Relaxed structures: F-43m AlP(110) on Pm-3m Ca3SnO(110)

3 cells of AlP(110) on 2 of Ca3SnO(110), with [1-1-2] along [1-10]; the film is strained by +1.6% and +1.6% in the plane and −0.7% along its normal. The learned potential PET-MAD placed the film on the substrate, for up to three pairs of terminations. DFT then relaxed up to 6 Å on each side of the interface, with the rest of the substrate held and the rest of the film rigid, and the same atoms of each slab alone.

The strained slab of F-43m AlP(110) alone (30 Al and 30 P atoms), relaxed in r2SCAN+rVV10:
60
Lattice="0 6.8006 0 -9.6175 0 0 0 0 30.72" pbc="T T F"
P -3.403 1.899 6.592
P -0.196 4.163 6.592
P -6.607 6.43 6.593
Al -1.17 2.139 7.185
Al -7.58 4.405 7.183
Al -4.373 6.674 7.184
Al -7.345 0.679 8.581
Al -4.139 2.946 8.581
Al -0.932 5.213 8.58
P -0.12 0.66 8.659
P -6.532 2.927 8.658
P -3.325 5.194 8.659
P -3.339 1.814 10.553
Al -0.939 1.822 10.589
Al -7.35 4.088 10.589
P -0.133 4.081 10.553
P -6.545 6.347 10.553
Al -4.144 6.355 10.589
Al -7.343 0.675 12.481
P -0.119 0.662 12.481
P -6.531 2.928 12.481
Al -4.137 2.942 12.481
P -3.325 5.195 12.481
Al -0.931 5.209 12.481
P -3.325 1.795 14.399
Al -0.931 1.809 14.399
Al -7.343 4.076 14.399
P -0.119 4.062 14.399
P -6.531 6.329 14.399
Al -4.137 6.343 14.399
Al -7.343 0.675 16.317
P -0.119 0.662 16.316
P -6.531 2.928 16.316
Al -4.137 2.942 16.317
P -3.325 5.195 16.316
Al -0.931 5.209 16.317
P -3.325 1.795 18.234
Al -0.931 1.809 18.234
Al -7.343 4.076 18.234
P -0.119 4.062 18.234
P -6.531 6.329 18.234
Al -4.137 6.343 18.234
Al -7.349 0.686 20.13
Al -4.144 2.953 20.13
Al -0.938 5.22 20.13
P -0.134 0.682 20.163
P -6.546 2.949 20.163
P -3.34 5.216 20.163
P -3.328 1.796 22.062
Al -0.933 1.812 22.138
Al -7.345 4.078 22.138
P -0.122 4.063 22.062
P -6.534 6.33 22.062
Al -4.139 6.345 22.138
Al -7.583 1.007 23.538
Al -4.378 3.274 23.538
Al -1.172 5.54 23.538
P -0.2 0.767 24.128
P -6.612 3.034 24.128
P -3.406 5.301 24.128
